Relaxed structures: Fm-3m SrF2(110) on P63/mmc CaIn2P2(10-10)

3 cells of SrF2(110) on 1 of CaIn2P2(10-10), with [1-10] along [1-210]; the film is strained by +0.6% and −1.1% in the plane and +0.3% along its normal. The learned potential PET-MAD placed the film on the substrate, for up to three pairs of terminations. DFT then relaxed up to 6 Å on each side of the interface, with the rest of the substrate held and the rest of the film rigid, and the same atoms of each slab alone.

The interface (14 Ca, 54 F, 28 In, 28 P and 27 Sr atoms), relaxed in r2SCAN+rVV10:
151
Lattice="4.0356 0 0 0 17.422 0 0 0 57.6" pbc="T T F"
In 4.032 11.68 7.067
In 0 14.463 7.053
P 2.017 15.808 7.744
P 2.015 10.34 7.755
Ca 4.033 0.169 9.088
Ca 4.033 8.543 9.088
P 2.014 1.776 10.116
P 2.016 6.936 10.111
In 2.015 11.673 10.137
In 2.017 14.475 10.13
In 4.032 2.977 11.205
In 4.035 5.742 11.202
P 4.033 10.515 11.282
P 4.034 15.623 11.281
Ca 2.016 0.076 12.448
Ca 2.015 8.633 12.445
P 0 1.789 13.624
P 0 6.922 13.624
In 0 11.677 13.624
In 0 14.456 13.624
In 2.018 2.966 14.789
In 2.018 5.745 14.789
P 2.018 10.5 14.789
P 2.018 15.633 14.789
Ca 0 0 15.954
Ca 0 8.711 15.954
P 2.018 1.789 17.119
P 2.018 6.922 17.119
In 2.018 11.677 17.119
In 2.018 14.456 17.119
In 0 2.966 18.284
In 0 5.745 18.284
P 0 10.5 18.284
P 0 15.633 18.284
Ca 2.018 0 19.449
Ca 2.018 8.711 19.449
P 0 1.789 20.614
P 0 6.922 20.614
In 0 11.677 20.614
In 0 14.456 20.614
In 2.018 2.966 21.779
In 2.018 5.745 21.779
P 2.018 10.5 21.779
P 2.018 15.633 21.779
Ca 0 0 22.944
Ca 0 8.711 22.944
P 2.018 1.789 24.108
P 2.018 6.922 24.108
In 2.018 11.677 24.108
In 2.018 14.456 24.108
In 0 2.966 25.273
In 0 5.745 25.273
P 0 10.5 25.273
P 0 15.633 25.273
Ca 2.018 8.816 26.437
Ca 2.018 17.317 26.437
P 0.001 1.788 27.636
P 0.001 6.921 27.637
In 0.001 11.68 27.665
In 0.001 14.451 27.663
In 2.019 2.939 28.74
In 2.019 5.768 28.74
P 2.019 10.519 28.807
P 2.019 15.611 28.805
Ca 0.001 8.916 29.796
Ca 0.001 17.212 29.796
P 2.021 1.577 31.141
P 2.021 7.127 31.142
In 0.003 3.001 31.709
In 0.003 5.702 31.707
F 0.005 2.812 34.023
F 0.005 5.88 34.024
F 0.007 11.676 34.2
Sr 2.025 13.055 34.22
F 0.007 14.436 34.197
F 0.005 0.021 34.272
Sr 2.023 1.274 34.282
Sr 2.023 7.416 34.284
F 0.006 8.67 34.273
F 2.024 2.877 36.136
Sr 0.006 4.344 36.111
F 2.024 5.811 36.136
Sr 0.007 10.217 36.173
F 2.025 11.645 36.222
F 2.024 14.465 36.221
Sr 0.006 15.894 36.172
F 2.024 8.752 36.285
F 2.024 17.359 36.283
F 0.006 2.92 38.189
F 0.007 5.767 38.19
Sr 2.024 1.431 38.254
Sr 2.024 7.256 38.255
F 0.007 8.694 38.255
F 0.007 11.6 38.262
Sr 2.025 13.055 38.266
F 0.007 14.509 38.261
F 0.007 17.415 38.255
F 2.025 2.883 40.284
Sr 0.007 4.343 40.284
F 2.025 5.803 40.284
F 2.025 8.691 40.284
Sr 0.007 10.15 40.284
F 2.025 11.61 40.284
F 2.025 14.498 40.284
Sr 0.007 15.958 40.284
F 2.025 17.417 40.284
Sr 2.025 1.439 42.332
F 0.007 2.899 42.332
F 0.007 5.787 42.332
Sr 2.025 7.247 42.332
F 0.007 8.707 42.332
F 0.007 11.594 42.332
Sr 2.025 13.054 42.332
F 0.007 14.514 42.332
F 0.007 17.402 42.332
F 2.025 2.883 44.38
Sr 0.007 4.343 44.38
F 2.025 5.803 44.38
F 2.025 8.691 44.38
Sr 0.007 10.15 44.38
F 2.025 11.61 44.38
F 2.025 14.498 44.38
Sr 0.007 15.958 44.38
F 2.025 17.417 44.38
Sr 2.024 1.439 46.405
F 0.007 2.9 46.44
F 0.007 5.784 46.44
Sr 2.024 7.246 46.405
F 0.007 8.708 46.44
F 0.007 11.591 46.44
Sr 2.024 13.054 46.405
F 0.007 14.515 46.44
F 0.007 17.398 46.44
F 2.025 2.887 48.449
F 2.025 5.798 48.45
F 2.025 8.695 48.449
F 2.025 11.606 48.45
F 2.025 14.502 48.449
F 2.025 17.413 48.45
Sr 0.006 4.343 48.54
Sr 0.006 10.151 48.54
Sr 0.006 15.958 48.54
Sr 2.026 1.439 50.363
Sr 2.026 7.246 50.363
Sr 2.026 13.053 50.363
F 0.009 0.07 50.506
F 0.009 2.806 50.5
F 0.009 5.878 50.506
F 0.009 8.613 50.5
F 0.009 11.685 50.506
F 0.009 14.42 50.5

The strained slab of Fm-3m SrF2(110) alone (54 F and 27 Sr atoms), relaxed in r2SCAN+rVV10:
81
Lattice="4.0356 0 0 0 17.422 0 0 0 30.24" pbc="T T F"
F 0.011 0.065 6.945
F 0.011 2.802 6.95
F 0.011 5.872 6.945
F 0.011 11.68 6.947
F 0.011 8.61 6.954
F 0.011 14.415 6.953
Sr 2.028 1.435 7.089
Sr 2.028 7.242 7.09
Sr 2.028 13.048 7.089
Sr 0.009 4.339 8.908
Sr 0.009 10.146 8.911
Sr 0.008 15.953 8.909
F 2.028 2.884 9.003
F 2.028 5.793 9.003
F 2.028 8.691 9.004
F 2.028 11.601 9.003
F 2.028 14.498 9.003
F 2.028 17.408 9.001
Sr 2.027 1.435 11.047
F 0.01 2.896 11.014
F 0.01 5.779 11.014
Sr 2.027 7.242 11.048
F 0.01 8.704 11.015
F 0.011 11.587 11.014
Sr 2.027 13.049 11.048
F 0.01 14.51 11.014
F 0.011 17.394 11.014
F 2.027 2.878 13.073
Sr 0.01 4.338 13.073
F 2.027 5.798 13.073
F 2.027 8.686 13.073
Sr 0.01 10.146 13.073
F 2.027 11.605 13.073
F 2.027 14.493 13.073
Sr 0.01 15.953 13.073
F 2.027 17.413 13.073
Sr 2.027 1.435 15.121
F 0.01 2.894 15.121
F 0.01 5.782 15.121
Sr 2.027 7.242 15.121
F 0.01 8.702 15.121
F 0.01 11.589 15.121
Sr 2.027 13.049 15.121
F 0.01 14.509 15.121
F 0.01 17.397 15.121
F 2.027 2.878 17.169
Sr 0.01 4.338 17.169
F 2.027 5.798 17.169
F 2.027 8.686 17.169
Sr 0.01 10.146 17.169
F 2.027 11.605 17.169
F 2.027 14.493 17.169
Sr 0.01 15.953 17.169
F 2.027 17.413 17.169
Sr 2.027 1.434 19.194
F 0.01 2.896 19.229
F 0.01 5.779 19.229
Sr 2.027 7.241 19.194
F 0.01 8.703 19.229
F 0.01 11.586 19.229
Sr 2.027 13.049 19.194
F 0.01 14.51 19.229
F 0.01 17.393 19.229
F 2.028 2.883 21.238
F 2.027 5.793 21.239
F 2.028 8.69 21.238
F 2.027 11.601 21.239
F 2.028 14.497 21.238
F 2.027 17.408 21.239
Sr 0.008 4.338 21.329
Sr 0.008 10.146 21.329
Sr 0.008 15.953 21.329
Sr 2.028 1.434 23.152
Sr 2.028 7.241 23.152
Sr 2.028 13.048 23.152
F 0.012 0.065 23.295
F 0.011 2.801 23.289
F 0.012 5.873 23.295
F 0.011 8.608 23.289
F 0.012 11.68 23.295
F 0.011 14.415 23.289
